Relaxed structures from a DFT study of Cl on O's site in free-standing monolayer BiOCl

They can include metastable forms and reference structures, such as a clean host or a free molecule. Learned potentials proposed many of the starting structures, and made any amorphous part.

A slab (Bi50Cl51O49, net moment 1 μB), relaxed in HSE06:
150
Lattice="19.2772 0 0 0 19.2772 0 0 0 21" pbc="T T F"
Cl 3.917 0.197 7.45
Cl 15.361 0.197 7.454
Cl 0.003 15.27 7.534
Cl 7.717 0.035 7.631
Cl 11.559 0.035 7.63
Cl 3.853 3.889 7.633
Cl 7.713 3.86 7.637
Cl 11.564 3.86 7.636
Cl 15.426 3.89 7.636
Cl 7.706 7.7 7.639
Cl 11.569 7.7 7.638
Cl 7.723 11.541 7.618
Cl 11.553 11.542 7.619
Cl 0.001 11.56 7.636
Cl 3.877 11.552 7.626
Cl 15.4 11.552 7.624
Cl 3.926 15.354 7.604
Cl 7.717 15.425 7.616
Cl 11.558 15.426 7.615
Cl 15.35 15.353 7.602
Cl 0 19.214 7.582
Cl 0 3.931 7.694
Cl 0.001 7.728 7.661
Cl 3.867 7.714 7.652
Cl 15.41 7.715 7.65
Bi 2.151 1.822 8.912
Bi 17.13 1.825 8.914
Bi 5.853 1.946 9.02
Bi 9.639 1.93 9.046
Bi 13.426 1.946 9.019
Bi 13.475 5.812 9.05
Bi 1.932 9.633 9.027
Bi 5.79 9.638 9.031
Bi 9.638 9.629 9.038
Bi 13.487 9.637 9.03
Bi 17.346 9.633 9.027
Bi 1.933 13.504 8.997
Bi 5.798 13.466 9
Bi 9.639 13.477 9.026
Bi 13.481 13.466 8.998
Bi 17.346 13.504 8.996
Bi 5.802 17.298 9.021
Bi 13.477 17.298 9.019
Bi 1.87 17.356 8.998
Bi 9.639 17.352 9.027
Bi 17.41 17.358 8.998
Bi 1.92 5.747 9.057
Bi 17.359 5.748 9.056
Bi 5.802 5.811 9.05
Bi 9.639 5.783 9.061
O 2.236 19.224 10.043
O 17.044 19.224 10.043
O 0.001 17.206 10.123
O 13.511 0.004 10.25
O 5.766 0.005 10.251
O 7.719 1.93 10.3
O 11.559 1.93 10.3
O 3.874 1.989 10.274
O 15.403 1.99 10.274
O 5.799 3.876 10.31
O 9.639 3.861 10.305
O 13.477 3.877 10.308
O 0 5.839 10.336
O 3.873 5.785 10.315
O 7.715 5.795 10.31
O 11.563 5.796 10.31
O 15.404 5.787 10.314
O 1.934 7.734 10.313
O 5.783 7.717 10.306
O 9.638 7.71 10.312
O 13.493 7.718 10.305
O 17.343 7.735 10.313
O 3.862 9.642 10.293
O 7.715 9.628 10.296
O 11.562 9.628 10.296
O 15.415 9.643 10.291
O 0 9.659 10.284
O 9.639 11.55 10.283
O 1.935 11.578 10.28
O 5.798 11.556 10.286
O 13.479 11.557 10.284
O 17.342 11.578 10.278
O 0 13.518 10.255
O 3.888 13.484 10.27
O 7.734 13.477 10.286
O 11.544 13.478 10.284
O 15.389 13.485 10.268
O 1.967 15.405 10.291
O 5.819 15.388 10.266
O 9.639 15.428 10.272
O 13.459 15.388 10.265
O 17.311 15.404 10.288
O 3.923 17.271 10.301
O 7.698 17.344 10.271
O 11.579 17.344 10.27
O 15.355 17.271 10.297
O 9.639 19.269 10.29
O 1.908 3.906 10.362
O 17.368 3.908 10.359
Cl 0.001 1.583 10.614
Bi 3.872 3.892 11.53
Bi 15.407 3.894 11.528
Bi 0.001 11.63 11.534
Bi 3.849 11.575 11.54
Bi 7.711 11.562 11.546
Bi 11.567 11.562 11.545
Bi 15.429 11.575 11.538
Bi 3.888 15.378 11.517
Bi 7.722 15.404 11.542
Bi 11.556 15.404 11.54
Bi 15.39 15.379 11.515
Bi -0.001 15.479 11.459
Bi 3.868 19.212 11.457
Bi 15.412 19.214 11.456
Bi 7.708 3.862 11.579
Bi 11.571 3.862 11.579
Bi 3.855 7.742 11.553
Bi 7.716 7.72 11.571
Bi 11.562 7.721 11.57
Bi 15.423 7.742 11.553
Bi 0 7.816 11.563
Bi 7.705 19.268 11.554
Bi 11.574 19.269 11.554
Bi 0.001 4.084 11.652
Cl 5.835 1.93 12.93
Cl 9.638 1.897 12.945
Cl 13.44 1.93 12.931
Cl 1.939 13.456 12.936
Cl 5.815 13.482 12.944
Cl 9.639 13.498 12.949
Cl 13.462 13.483 12.943
Cl 17.339 13.459 12.934
Cl 5.83 17.335 12.94
Cl 13.449 17.337 12.938
Cl 9.638 17.362 12.929
Cl 1.901 5.823 13.012
Cl 5.794 5.779 12.967
Cl 9.637 5.787 12.971
Cl 13.483 5.777 12.966
Cl 17.369 5.822 13.011
Cl 5.782 9.639 12.957
Cl 9.638 9.63 12.963
Cl 13.494 9.64 12.956
Cl 1.93 9.664 12.957
Cl 17.346 9.664 12.957
Cl 1.946 17.342 13.104
Cl 17.328 17.344 13.088
Cl 1.934 1.911 13.396
Cl 17.333 1.904 13.382
Bi 0.003 0.064 13.55

A slab (Bi50Cl51O49, charge -1), relaxed in r2SCAN+rVV10:
150
Lattice="19.2536 0 0 0 19.2536 0 0 0 21" pbc="T T F"
Cl 15.359 0.175 7.197
Cl 11.537 0.028 7.343
Cl 3.792 3.805 7.328
Cl 11.534 3.877 7.33
Cl 11.527 7.691 7.339
Cl 11.512 11.505 7.326
Cl 15.374 11.483 7.337
Cl 15.284 15.328 7.289
Cl 11.521 15.397 7.334
Cl 7.717 0.036 7.367
Cl 0.113 3.801 7.431
Cl 7.69 3.851 7.361
Cl 15.434 3.885 7.361
Cl 0.039 7.72 7.407
Cl 3.843 7.729 7.392
Cl 7.658 7.705 7.369
Cl 15.44 7.69 7.361
Cl 0.074 11.515 7.35
Cl 3.849 11.59 7.418
Cl 7.669 11.554 7.371
Cl 0.041 15.337 7.396
Cl 7.697 15.39 7.387
Cl 19.244 19.24 7.425
Cl 3.84 0.015 7.501
Cl 3.871 15.455 7.489
Bi 17.144 1.767 8.66
Bi 13.427 1.959 8.746
Bi 2.106 2.15 8.671
Bi 13.467 9.611 8.735
Bi 13.47 13.434 8.712
Bi 13.477 17.29 8.745
Bi 5.854 1.906 8.818
Bi 9.642 1.944 8.756
Bi 5.785 5.797 8.824
Bi 9.626 5.786 8.76
Bi 13.484 5.783 8.764
Bi 17.338 5.762 8.826
Bi 1.93 5.867 8.847
Bi 5.773 9.648 8.794
Bi 9.615 9.617 8.755
Bi 17.325 9.632 8.767
Bi 1.936 9.691 8.798
Bi 1.888 13.529 8.847
Bi 5.775 13.493 8.807
Bi 9.624 13.463 8.752
Bi 17.334 13.495 8.769
Bi 5.778 17.326 8.832
Bi 9.638 17.325 8.753
Bi 17.333 17.274 8.786
Bi 1.842 17.375 9.051
O 17.032 19.203 9.837
O 9.656 0.001 10.01
O 13.488 0.021 9.981
O 7.752 1.948 10.047
O 11.549 1.944 10.022
O 15.364 1.991 10.005
O 5.795 3.845 10.047
O 9.638 3.877 10.017
O 13.445 3.883 10.008
O 7.693 5.794 10.039
O 11.542 5.804 10.01
O 15.416 5.802 10.015
O 9.605 7.703 10.028
O 13.473 7.696 10.029
O 7.692 9.637 10.044
O 11.532 9.597 10.001
O 15.392 9.595 10.004
O 9.619 11.53 10.016
O 13.441 11.501 9.994
O 17.292 11.536 10.046
O 11.538 13.44 10.01
O 15.337 13.404 10
O 19.238 13.371 9.958
O 7.731 13.465 10.042
O 17.171 15.345 9.979
O 9.654 15.395 10.006
O 13.436 15.358 9.965
O 19.1 17.236 10.047
O 11.573 17.324 10.005
O 5.879 0.03 10.062
O 3.842 1.897 10.08
O 1.957 3.884 10.052
O 17.375 3.895 10.112
O 0.027 5.819 10.119
O 3.858 5.825 10.064
O 5.785 7.715 10.056
O 17.352 7.717 10.055
O 1.93 7.752 10.089
O 3.873 9.646 10.083
O 0.006 9.673 10.051
O 1.97 11.577 10.087
O 5.772 11.571 10.069
O 3.876 13.529 10.128
O 5.831 15.378 10.104
O 7.749 17.318 10.061
O 15.313 17.267 10.052
O 1.935 15.462 10.223
O 4.017 17.315 10.178
Cl 0.065 1.561 10.357
O 1.98 18.782 10.717
Bi 15.429 3.819 11.317
Bi 7.717 3.865 11.311
Bi 11.565 3.873 11.292
Bi 3.874 7.724 11.339
Bi 7.714 7.716 11.318
Bi 11.546 7.702 11.291
Bi 15.385 7.715 11.28
Bi 0.001 7.81 11.339
Bi 11.553 11.533 11.272
Bi 15.38 11.541 11.288
Bi 3.857 11.562 11.347
Bi 7.72 11.556 11.305
Bi 19.215 11.628 11.302
Bi 15.374 15.345 11.259
Bi 7.769 15.401 11.323
Bi 11.573 15.375 11.268
Bi 7.789 19.245 11.319
Bi 11.596 19.248 11.278
Bi 15.413 19.22 11.251
Bi 3.841 3.832 11.374
Bi 3.953 15.388 11.38
Bi 4.007 0.006 11.467
Bi 19.182 4.025 11.468
Bi 0.035 15.559 11.534
Bi 0.639 18.375 12.421
Cl 9.669 1.944 12.694
Cl 5.904 2.014 12.749
Cl 13.435 1.969 12.669
Cl 1.945 5.807 12.746
Cl 5.805 5.805 12.725
Cl 9.628 5.801 12.706
Cl 13.452 5.803 12.696
Cl 1.941 9.645 12.742
Cl 5.796 9.634 12.734
Cl 9.619 9.618 12.707
Cl 13.451 9.586 12.695
Cl 17.304 9.613 12.713
Cl 17.186 13.339 12.736
Cl 13.407 13.414 12.688
Cl 9.655 13.454 12.704
Cl 9.691 17.329 12.692
Cl 13.404 17.318 12.681
Cl 17.155 2.1 12.775
Cl 17.377 5.795 12.771
Cl 1.903 13.522 12.77
Cl 5.83 13.491 12.76
Cl 17.102 17.222 12.793
Cl 6.003 17.328 12.772
Cl 2.236 2.117 12.885
Cl 2.791 17.83 13.803

A slab (Bi50Cl51O49, charge -1), relaxed in r2SCAN+rVV10:
150
Lattice="19.2536 0 0 0 19.2536 0 0 0 21" pbc="T T F"
Cl 4.068 0.357 7.229
Cl 3.902 4.017 7.563
Cl 15.417 0.023 7.677
Cl 11.568 3.843 7.693
Cl 15.411 3.812 7.706
Cl 7.78 3.894 7.654
Cl 19.218 3.895 7.734
Cl 7.732 7.747 7.667
Cl 11.57 7.722 7.688
Cl 15.394 7.712 7.695
Cl 19.223 7.731 7.699
Cl 3.865 7.758 7.676
Cl 3.847 11.559 7.703
Cl 7.701 11.575 7.688
Cl 11.55 11.576 7.693
Cl 15.395 11.567 7.696
Cl 19.243 11.555 7.713
Cl 3.818 15.351 7.713
Cl 7.664 15.42 7.712
Cl 11.548 15.419 7.715
Cl 7.772 19.243 7.654
Cl 11.556 19.243 7.723
Cl 19.25 19.163 7.674
Cl 19.223 15.326 7.763
Cl 15.432 15.428 7.767
Bi 2.281 1.827 8.66
Bi 5.882 1.944 9.042
Bi 9.645 1.931 9.112
Bi 17.137 1.862 9.077
Bi 17.321 5.739 9.118
Bi 1.912 5.764 9.087
Bi 5.82 5.808 9.065
Bi 9.649 5.786 9.095
Bi 13.476 5.769 9.127
Bi 1.931 9.611 9.078
Bi 5.79 9.637 9.077
Bi 9.636 9.637 9.088
Bi 13.467 9.634 9.089
Bi 17.304 9.62 9.083
Bi 1.912 13.45 9.131
Bi 5.773 13.474 9.106
Bi 9.625 13.489 9.108
Bi 13.475 13.495 9.117
Bi 17.304 13.485 9.126
Bi 1.872 17.242 9.134
Bi 5.777 17.33 9.141
Bi 9.626 17.344 9.114
Bi 13.421 1.923 9.152
Bi 13.489 17.323 9.168
Bi 17.37 17.39 9.292
O 2.42 0.003 9.746
O 5.854 0.029 10.214
O 3.872 2.099 10.161
O 17.118 0.014 10.344
O 5.847 3.907 10.316
O 9.654 3.874 10.348
O 3.888 5.807 10.301
O 7.738 5.824 10.341
O 5.798 7.724 10.345
O 3.861 9.618 10.344
O 7.714 9.639 10.347
O 19.247 9.624 10.339
O 13.483 -0.001 10.412
O 11.536 1.914 10.4
O 7.737 1.959 10.362
O 15.354 1.97 10.397
O 17.355 3.839 10.403
O 13.438 3.859 10.378
O 1.896 3.986 10.399
O 11.557 5.804 10.376
O 15.4 5.781 10.371
O 19.219 5.833 10.389
O 1.923 7.708 10.362
O 9.646 7.73 10.355
O 13.474 7.71 10.36
O 17.309 7.725 10.368
O 11.557 9.643 10.357
O 15.378 9.629 10.36
O 1.929 11.522 10.377
O 5.782 11.546 10.36
O 17.305 11.528 10.377
O 9.623 11.562 10.359
O 13.467 11.563 10.364
O 19.232 13.418 10.4
O 3.861 13.457 10.387
O 7.698 13.481 10.371
O 11.538 13.477 10.371
O 15.392 13.467 10.381
O 5.76 15.387 10.392
O 9.615 15.406 10.38
O 13.441 15.394 10.394
O 3.798 17.228 10.445
O 7.667 17.299 10.357
O 11.544 17.331 10.393
O 15.383 17.274 10.445
O 9.609 19.245 10.375
O 1.897 15.313 10.466
O 17.352 15.383 10.46
Cl 0.196 1.603 10.552
O 0.155 17.383 10.629
Bi 3.853 3.861 11.524
Bi 7.619 0.03 11.609
Bi 7.7 3.879 11.632
Bi 3.872 7.7 11.592
Bi 7.72 7.716 11.617
Bi 11.553 7.72 11.635
Bi 15.392 7.707 11.617
Bi 19.243 7.762 11.622
Bi 3.851 11.52 11.634
Bi 15.39 11.546 11.628
Bi 19.24 11.512 11.639
Bi 7.704 11.552 11.624
Bi 11.551 11.56 11.631
Bi 7.7 15.404 11.645
Bi 3.594 19.23 11.583
Bi 15.443 0.004 11.714
Bi 15.445 3.835 11.686
Bi 11.554 3.873 11.655
Bi 0.063 4.05 11.731
Bi 3.867 15.342 11.67
Bi 19.235 15.266 11.725
Bi 11.538 15.401 11.655
Bi 15.391 15.399 11.707
Bi 11.53 19.244 11.665
Bi 0.675 18.782 12.424
Cl 9.616 1.932 13.022
Cl 5.877 2.018 12.968
Cl 13.426 1.968 13.047
Cl 5.809 5.813 13.003
Cl 9.64 5.823 13.037
Cl 13.45 5.807 13.044
Cl 1.939 9.606 13.033
Cl 5.778 9.62 13.025
Cl 9.626 9.643 13.034
Cl 13.465 9.632 13.037
Cl 9.609 13.469 13.042
Cl 5.729 17.345 13.006
Cl 9.594 17.324 13.031
Cl 17.152 2.034 13.091
Cl 1.891 5.83 13.07
Cl 17.341 5.804 13.065
Cl 17.313 9.616 13.05
Cl 1.902 13.329 13.069
Cl 5.786 13.448 13.053
Cl 13.429 13.446 13.059
Cl 17.315 13.401 13.085
Cl 17.128 17.16 13.119
Cl 13.416 17.281 13.068
Cl 2.071 2.11 13.242
Cl 1.7 16.728 13.771

A slab (Bi50Cl51O49, charge -1), relaxed in r2SCAN+rVV10:
150
Lattice="19.2536 0 0 0 19.2536 0 0 0 21" pbc="T T F"
Cl 3.963 0.143 7.472
Cl 15.288 0.138 7.471
Cl 0.001 15.257 7.534
Cl 7.72 0.03 7.642
Cl 11.532 0.03 7.641
Cl 3.872 3.893 7.625
Cl 7.713 3.867 7.645
Cl 11.54 3.867 7.645
Cl 15.381 3.892 7.622
Cl 7.703 7.696 7.644
Cl 11.551 7.697 7.644
Cl 0.002 11.54 7.638
Cl 3.869 11.534 7.63
Cl 7.714 11.529 7.626
Cl 11.539 11.529 7.626
Cl 15.386 11.534 7.629
Cl 3.921 15.345 7.608
Cl 15.334 15.345 7.608
Cl 7.716 15.402 7.626
Cl 11.536 15.401 7.626
Cl 0.002 19.215 7.562
Cl -0.001 3.908 7.673
Cl 0 7.712 7.658
Cl 3.856 7.703 7.653
Cl 15.399 7.703 7.651
Bi 2.121 1.862 8.918
Bi 17.135 1.866 8.917
Bi 5.831 1.937 9.036
Bi 13.425 1.937 9.034
Bi 1.927 9.633 9.035
Bi 5.781 9.629 9.04
Bi 9.628 9.62 9.044
Bi 13.474 9.63 9.039
Bi 17.327 9.633 9.034
Bi 1.927 13.501 9.012
Bi 5.787 13.465 9.015
Bi 9.627 13.471 9.033
Bi 13.468 13.465 9.014
Bi 17.329 13.501 9.011
Bi 5.776 17.304 9.033
Bi 9.627 17.338 9.039
Bi 13.48 17.305 9.031
Bi 1.875 17.35 9.003
Bi 17.379 17.352 9.001
Bi 9.628 1.928 9.061
Bi 1.92 5.756 9.06
Bi 5.789 5.792 9.06
Bi 9.627 5.778 9.066
Bi 13.466 5.793 9.059
Bi 17.337 5.756 9.059
O 2.219 19.222 10.047
O 17.035 19.223 10.045
O 0.001 17.21 10.129
O 5.76 0.008 10.276
O 13.494 0.008 10.275
O 7.71 1.931 10.322
O 11.545 1.931 10.321
O 3.878 1.991 10.286
O 15.376 1.99 10.284
O 1.907 3.873 10.342
O 5.796 3.876 10.323
O 9.627 3.86 10.323
O 13.46 3.876 10.321
O 17.345 3.871 10.338
O -0.001 5.817 10.34
O 3.858 5.781 10.319
O 7.707 5.792 10.325
O 11.548 5.792 10.324
O 15.396 5.781 10.318
O 1.927 7.717 10.317
O 5.775 7.708 10.32
O 9.628 7.707 10.325
O 13.48 7.709 10.318
O 17.327 7.719 10.317
O 0.001 9.648 10.297
O 3.854 9.631 10.303
O 7.703 9.619 10.307
O 11.551 9.62 10.307
O 15.401 9.632 10.302
O 5.789 11.544 10.299
O 9.627 11.539 10.298
O 13.466 11.544 10.298
O 1.93 11.565 10.291
O 17.325 11.566 10.291
O 0.001 13.51 10.272
O 3.878 13.469 10.282
O 7.72 13.464 10.3
O 11.535 13.464 10.299
O 15.376 13.469 10.281
O 1.962 15.394 10.299
O 5.811 15.377 10.282
O 9.627 15.409 10.288
O 13.444 15.377 10.281
O 17.293 15.394 10.297
O 3.904 17.259 10.308
O 7.692 17.33 10.293
O 11.562 17.33 10.292
O 15.351 17.26 10.306
O 9.627 19.251 10.311
Cl -0.001 1.575 10.537
Bi 3.87 15.38 11.549
Bi 15.385 15.38 11.547
Bi 0.001 15.503 11.487
Bi 3.812 19.212 11.495
Bi 15.444 19.214 11.493
Bi 3.855 3.864 11.565
Bi 7.699 3.857 11.598
Bi 11.559 3.857 11.597
Bi 15.403 3.865 11.563
Bi 3.851 7.723 11.57
Bi 7.706 7.712 11.588
Bi 11.551 7.712 11.587
Bi 15.405 7.723 11.569
Bi 0.001 7.785 11.577
Bi 0 11.62 11.553
Bi 3.846 11.567 11.558
Bi 7.703 11.553 11.565
Bi 11.553 11.553 11.565
Bi 15.41 11.567 11.557
Bi 7.706 15.396 11.56
Bi 11.55 15.397 11.559
Bi 7.686 19.245 11.576
Bi 11.571 19.245 11.575
Bi 0.004 4.02 11.657
Cl 1.936 13.448 12.949
Cl 17.318 13.448 12.949
Cl 5.81 1.943 12.953
Cl 9.626 1.91 12.97
Cl 13.441 1.941 12.952
Cl 1.899 5.807 13.008
Cl 5.779 5.786 12.985
Cl 9.627 5.791 12.993
Cl 13.473 5.786 12.984
Cl 17.35 5.807 13.006
Cl 1.925 9.648 12.971
Cl 5.772 9.628 12.975
Cl 9.627 9.625 12.983
Cl 13.482 9.629 12.974
Cl 17.328 9.649 12.971
Cl 5.807 13.46 12.966
Cl 9.627 13.473 12.968
Cl 13.448 13.461 12.965
Cl 5.818 17.314 12.957
Cl 9.627 17.339 12.954
Cl 13.434 17.314 12.956
Cl 2.014 17.265 13.072
Cl 17.243 17.268 13.072
Cl 1.995 1.981 13.217
Cl 17.254 1.973 13.221
Bi 0.001 0.02 13.529

A slab (Bi50Cl51O49, charge -1), relaxed in HSE06:
150
Lattice="19.2772 0 0 0 19.2772 0 0 0 21" pbc="T T F"
Cl 4.071 0.472 7.161
Cl 3.885 4.065 7.606
Cl 15.46 0.022 7.727
Cl 11.588 3.84 7.74
Cl 7.799 3.898 7.696
Cl 11.587 7.738 7.741
Cl 3.869 7.78 7.738
Cl 7.742 7.765 7.722
Cl 7.704 11.59 7.745
Cl 11.564 11.594 7.748
Cl 0.012 19.158 7.717
Cl 7.791 19.252 7.693
Cl 15.439 3.808 7.762
Cl 19.239 3.936 7.792
Cl 15.411 7.732 7.753
Cl 19.249 7.75 7.766
Cl 3.855 11.567 7.767
Cl 15.417 11.583 7.754
Cl 19.269 11.562 7.778
Cl 19.25 15.327 7.821
Cl 3.815 15.356 7.771
Cl 7.656 15.444 7.764
Cl 11.562 15.434 7.765
Cl 15.463 15.446 7.82
Cl 11.572 19.258 7.769
Bi 2.317 1.787 8.643
Bi 17.156 1.86 9.15
Bi 5.908 1.952 9.092
Bi 5.826 5.817 9.128
Bi 5.8 9.646 9.149
Bi 9.664 1.933 9.168
Bi 13.437 1.928 9.215
Bi 17.343 5.735 9.194
Bi 1.915 5.777 9.157
Bi 9.663 5.79 9.159
Bi 13.495 5.776 9.196
Bi 1.932 9.616 9.158
Bi 9.649 9.645 9.157
Bi 13.483 9.642 9.156
Bi 17.323 9.625 9.157
Bi 1.918 13.452 9.206
Bi 5.782 13.476 9.177
Bi 9.642 13.498 9.179
Bi 13.492 13.507 9.187
Bi 17.322 13.493 9.199
Bi 1.86 17.226 9.198
Bi 5.811 17.327 9.212
Bi 13.495 17.339 9.231
Bi 9.643 17.365 9.174
Bi 17.369 17.407 9.35
O 2.476 19.257 9.73
O 5.883 0.028 10.246
O 3.873 2.125 10.16
O 17.125 0.007 10.395
O 11.551 1.912 10.449
O 7.754 1.961 10.408
O 5.869 3.906 10.358
O 9.671 3.877 10.396
O 13.447 3.858 10.428
O 3.907 5.813 10.359
O 7.752 5.834 10.395
O 11.573 5.811 10.432
O 15.413 5.793 10.434
O 1.926 7.714 10.436
O 5.807 7.733 10.408
O 9.66 7.739 10.413
O 13.488 7.719 10.419
O 17.325 7.741 10.44
O 3.867 9.624 10.417
O 7.728 9.649 10.409
O 15.391 9.64 10.424
O 19.271 9.632 10.412
O 11.572 9.655 10.418
O 17.324 11.537 10.445
O 5.791 11.554 10.427
O 9.635 11.576 10.42
O 13.483 11.577 10.426
O 7.708 13.493 10.434
O 11.552 13.489 10.429
O 15.411 13.48 10.442
O 9.628 15.419 10.439
O 7.678 17.308 10.409
O 11.559 17.346 10.445
O 9.624 19.264 10.421
O 15.374 1.97 10.453
O 17.363 3.845 10.467
O 1.898 4.045 10.499
O 19.229 5.842 10.464
O 1.933 11.532 10.451
O 19.251 13.426 10.47
O 3.872 13.464 10.453
O 1.897 15.305 10.532
O 5.768 15.4 10.455
O 13.456 15.412 10.45
O 17.377 15.401 10.524
O 3.789 17.23 10.515
O 15.401 17.287 10.498
O 13.495 19.271 10.462
Cl 0.222 1.615 10.595
O 0.174 17.392 10.693
Bi 3.858 3.85 11.552
Bi 3.885 7.706 11.648
Bi 3.57 19.233 11.6
Bi 7.619 0.038 11.651
Bi 15.479 3.834 11.743
Bi 7.711 3.883 11.677
Bi 11.574 3.877 11.702
Bi 7.734 7.719 11.67
Bi 11.568 7.725 11.688
Bi 15.407 7.715 11.671
Bi 19.26 7.777 11.687
Bi 3.856 11.527 11.697
Bi 19.262 11.521 11.704
Bi 7.718 11.561 11.679
Bi 11.568 11.569 11.685
Bi 15.407 11.557 11.682
Bi 3.885 15.35 11.723
Bi 7.725 15.415 11.701
Bi 11.557 15.418 11.707
Bi 11.539 19.269 11.709
Bi 15.455 0.003 11.765
Bi 0.088 4.076 11.799
Bi 19.259 15.266 11.78
Bi 15.414 15.422 11.762
Bi 0.675 18.792 12.468
Cl 5.913 2.013 13.018
Cl 9.631 1.93 13.075
Cl 13.426 1.964 13.105
Cl 5.83 5.813 13.063
Cl 9.653 5.831 13.097
Cl 13.451 5.813 13.108
Cl 17.35 5.802 13.136
Cl 1.942 9.615 13.106
Cl 5.784 9.625 13.094
Cl 13.473 9.645 13.104
Cl 17.336 9.626 13.125
Cl 9.638 9.654 13.1
Cl 1.895 13.336 13.145
Cl 5.796 13.459 13.123
Cl 9.617 13.486 13.108
Cl 13.44 13.464 13.123
Cl 9.607 17.334 13.089
Cl 13.428 17.292 13.128
Cl 5.736 17.368 13.06
Cl 17.126 2.028 13.168
Cl 1.865 5.83 13.163
Cl 17.337 13.418 13.154
Cl 17.126 17.184 13.191
Cl 2.097 2.101 13.289
Cl 1.685 16.772 13.839

A slab (Bi50Cl51O49, charge -2, net moment 1 μB), relaxed in r2SCAN+rVV10:
150
Lattice="19.2536 0 0 0 19.2536 0 0 0 21" pbc="T T F"
Cl 4.479 3.623 7.214
Cl 19.052 3.994 7.751
Cl 15.381 0.015 7.935
Cl 7.868 3.837 7.933
Cl 15.348 3.819 7.935
Cl 7.741 7.714 7.946
Cl 3.899 15.338 7.936
Cl 7.743 15.351 7.944
Cl 4.038 19.045 7.861
Cl 19.145 19.077 7.901
Cl 7.791 19.229 7.92
Cl 11.58 3.864 7.967
Cl 3.836 7.654 7.987
Cl 11.566 7.706 7.974
Cl 15.369 7.735 7.994
Cl 19.16 7.806 8.023
Cl 3.86 11.522 7.972
Cl 7.715 11.535 7.96
Cl 19.25 11.545 7.977
Cl 11.542 11.552 7.966
Cl 15.36 11.567 7.962
Cl 19.216 15.349 7.952
Cl 11.554 15.388 7.963
Cl 15.376 15.376 7.954
Cl 11.569 19.238 7.951
Bi 2.405 2.621 8.557
Bi 5.907 1.903 9.296
Bi 17.144 1.984 9.281
Bi 5.845 5.792 9.342
Bi 5.788 17.317 9.312
Bi 1.928 17.371 9.305
Bi 17.345 17.366 9.328
Bi 9.668 1.913 9.377
Bi 13.423 1.918 9.39
Bi 1.959 5.53 9.423
Bi 9.663 5.777 9.379
Bi 13.484 5.796 9.421
Bi 1.9 9.547 9.409
Bi 5.781 9.627 9.373
Bi 9.633 9.631 9.393
Bi 13.469 9.645 9.398
Bi 17.303 9.628 9.384
Bi 1.94 13.457 9.354
Bi 5.782 13.465 9.366
Bi 9.626 13.476 9.388
Bi 13.465 13.478 9.382
Bi 17.312 13.478 9.363
Bi 9.638 17.315 9.389
Bi 13.476 17.318 9.398
Bi 17.324 5.78 9.483
Cl 0.345 2.117 10.439
O 3.81 2.066 10.385
O 5.873 3.829 10.545
O 5.813 0.013 10.556
O 17.347 0.028 10.605
O 7.763 1.905 10.617
O 15.353 1.896 10.619
O 13.476 3.848 10.65
O 17.213 3.821 10.617
O 9.662 3.855 10.635
O 3.952 5.726 10.558
O 7.731 5.791 10.624
O 5.797 7.685 10.62
O 7.702 9.626 10.642
O 1.937 11.534 10.641
O 5.778 11.541 10.636
O 0.014 13.461 10.614
O 3.853 13.471 10.626
O 7.707 13.463 10.645
O 15.38 13.482 10.639
O 1.932 15.411 10.603
O 5.789 15.367 10.626
O 17.322 15.364 10.634
O 3.911 17.313 10.565
O 7.723 17.31 10.636
O 15.403 17.327 10.64
O 19.21 17.277 10.615
O 9.656 19.231 10.637
O 13.461 19.236 10.644
O 11.559 1.92 10.672
O 11.567 5.787 10.668
O 15.379 5.811 10.709
O 9.641 7.711 10.653
O 13.462 7.724 10.667
O 17.275 7.776 10.693
O 3.886 9.593 10.657
O 11.547 9.641 10.667
O 15.361 9.664 10.672
O 19.222 9.664 10.65
O 9.624 11.549 10.658
O 13.456 11.57 10.659
O 17.31 11.579 10.666
O 11.545 13.48 10.658
O 9.629 15.388 10.653
O 13.475 15.4 10.652
O 11.558 17.305 10.655
O 1.91 19.036 10.68
O 19.078 5.806 10.847
O 1.899 7.786 10.8
O 1.918 4.35 11.253
Bi 3.794 0.052 11.721
Bi 3.859 15.419 11.847
Bi 3.929 3.798 11.871
Bi 7.727 3.839 11.877
Bi 15.42 3.838 11.919
Bi 11.569 3.857 11.931
Bi 3.852 7.698 11.868
Bi 7.708 7.698 11.906
Bi 11.546 7.715 11.932
Bi 15.377 7.744 11.944
Bi 0 11.571 11.901
Bi 3.84 11.55 11.901
Bi 7.694 11.551 11.906
Bi 11.548 11.561 11.925
Bi 15.397 11.575 11.918
Bi 0.008 15.351 11.861
Bi 7.689 15.401 11.899
Bi 11.551 15.393 11.923
Bi 15.416 15.402 11.884
Bi 0.062 19.067 11.931
Bi 7.697 19.228 11.886
Bi 11.562 19.232 11.926
Bi 15.44 19.248 11.889
Bi 19.236 7.806 11.968
Bi 0.088 4.197 12.327
Cl 2.011 1.928 13.349
Cl 5.857 1.897 13.264
Cl 9.636 1.917 13.312
Cl 13.46 1.897 13.324
Cl 17.294 1.887 13.291
Cl 5.841 5.751 13.307
Cl 9.63 5.776 13.321
Cl 13.432 5.788 13.348
Cl 5.764 9.591 13.312
Cl 9.611 9.626 13.339
Cl 1.939 13.482 13.303
Cl 5.764 13.471 13.313
Cl 9.613 13.474 13.336
Cl 13.464 13.495 13.341
Cl 17.337 13.495 13.333
Cl 1.884 17.325 13.349
Cl 5.77 17.348 13.262
Cl 9.625 17.318 13.332
Cl 13.478 17.324 13.33
Cl 17.365 17.336 13.315
Cl 1.941 9.698 13.375
Cl 13.441 9.657 13.359
Cl 17.286 9.706 13.372
Cl 17.168 5.826 13.46
Cl 1.568 5.98 13.786
